Relaxed structures from a DFT study of one He atom on free-standing monolayer h-BN with a four-atom hole (one N and its three neighbours) whose 6 rim atoms are replaced by O

They can include metastable forms, forms that only their symmetry keeps from distorting, and reference structures, such as a clean host or a free molecule. Many lattices were held, and may come from another functional. Learned potentials proposed many of the starting structures, and made any amorphous part.

A sheet (33 B, 1 He, 29 N and 6 O atoms), relaxed in r2SCAN+rVV10:
69
Lattice="14.9898 0 0 -7.4949 12.9816 0 0 0 14" pbc="T T F"
N 11.304 2.128 6.05
N 8.758 2.162 6.05
O -1.203 2.253 6.049
B 10.03 2.863 6.049
B 12.552 2.878 6.05
N -2.491 4.326 6.049
N 10.002 4.316 6.049
N -0.001 4.356 6.05
B 11.246 5.044 6.049
B -1.251 5.062 6.049
N -1.251 6.498 6.048
N 1.25 6.498 6.05
N 11.24 6.49 6.049
B -2.5 7.211 6.049
B -0.001 7.216 6.049
N -2.493 8.65 6.049
N -0.001 8.654 6.048
B -1.247 9.374 6.049
B 1.246 9.374 6.05
N -1.243 10.815 6.049
N 1.241 10.815 6.05
B -0.001 11.541 6.05
N 7.494 0.002 6.05
B 3.71 0.671 6.054
B 6.239 0.72 6.05
B 8.749 0.72 6.05
B 11.278 0.671 6.051
N 3.684 2.128 6.052
N 6.23 2.162 6.051
O 1.202 2.253 6.051
B -0.001 2.919 6.051
B 2.436 2.878 6.052
B 4.958 2.863 6.051
B 7.494 2.882 6.05
N 2.49 4.326 6.052
N 4.986 4.316 6.052
N 7.494 4.327 6.051
B 3.743 5.044 6.052
B 6.243 5.05 6.052
B 8.746 5.05 6.051
B 1.25 5.062 6.051
N 3.748 6.49 6.052
N 6.25 6.505 6.052
N 8.738 6.505 6.051
B 2.499 7.211 6.051
B 4.997 7.218 6.053
B 9.991 7.218 6.051
B 7.494 7.255 6.052
N 2.492 8.65 6.051
N -4.995 8.662 6.051
N 4.993 8.662 6.053
N 7.494 8.727 6.054
B -3.737 9.368 6.05
B 3.736 9.368 6.052
B 6.22 9.433 6.054
B 8.768 9.432 6.054
O -6.146 10.814 6.057
N -3.724 10.804 6.051
N 3.722 10.804 6.052
O 6.145 10.814 6.055
B -4.968 11.522 6.056
B -2.487 11.534 6.05
B 2.485 11.534 6.051
B 4.966 11.522 6.054
O -4.944 12.896 6.056
O 4.942 12.897 6.053
N -2.504 12.976 6.051
N 2.503 12.976 6.05
He 7.49 12.971 7.952

A sheet (33 B, 1 He, 29 N and 6 O atoms), relaxed in r2SCAN+rVV10:
69
Lattice="14.9898 0 0 -7.4949 12.9816 0 0 0 14" pbc="T T F"
He 7.476 12.971 6.063
N 7.496 0.003 7.928
B 3.712 0.671 7.934
B 6.241 0.72 7.93
B 8.75 0.72 7.929
B 11.28 0.671 7.93
N 3.686 2.128 7.934
N 11.306 2.128 7.932
N 6.232 2.162 7.932
N 8.76 2.162 7.931
O -1.201 2.253 7.933
O 1.203 2.253 7.934
B 0.001 2.92 7.931
B 2.437 2.879 7.932
B 4.96 2.864 7.933
B 7.496 2.882 7.932
B 10.031 2.864 7.932
B 12.554 2.879 7.932
N -2.49 4.326 7.93
N 2.491 4.326 7.93
N 4.988 4.316 7.932
N 7.496 4.328 7.932
N 10.003 4.316 7.932
N 0.001 4.356 7.93
B 3.744 5.045 7.93
B 11.247 5.045 7.93
B -1.25 5.063 7.928
B 1.251 5.063 7.928
B 6.244 5.05 7.932
B 8.747 5.05 7.933
N -3.749 6.49 7.93
N -1.25 6.499 7.926
N 1.251 6.499 7.925
N 3.75 6.49 7.928
N 6.252 6.505 7.932
N 8.74 6.505 7.933
B -2.499 7.212 7.927
B 0.001 7.216 7.924
B 2.5 7.212 7.925
B 4.999 7.218 7.93
B 9.992 7.218 7.932
B 7.496 7.256 7.933
N -2.492 8.65 7.927
N 2.493 8.65 7.924
N -4.993 8.662 7.933
N 0.001 8.655 7.923
N 4.995 8.662 7.929
N 7.496 8.727 7.933
B -3.736 9.368 7.931
B -1.246 9.374 7.925
B 1.247 9.374 7.924
B 3.737 9.368 7.927
B 6.221 9.433 7.931
B 8.77 9.433 7.934
O -6.144 10.814 7.936
N -3.722 10.804 7.933
N -1.241 10.816 7.926
N 1.243 10.816 7.925
N 3.723 10.804 7.928
O 6.146 10.814 7.931
B -4.966 11.522 7.934
B -2.485 11.534 7.93
B 0.001 11.541 7.926
B 2.487 11.534 7.927
B 4.968 11.522 7.929
O -4.942 12.897 7.937
O 4.944 12.897 7.931
N -2.503 12.976 7.932
N 2.504 12.976 7.928
